Relaxed crystal structures

VCrPt6 (Fm-3m), relaxed in PBE:
{"group": "Fm-3m", "cell": {"a": 7.833}, "sites": [["V", "4a", 0, 0, 0], ["Cr", "4b", 0.5, 0.5, 0.5], ["Pt", "24d", 0, 0.25, 0.25]]}
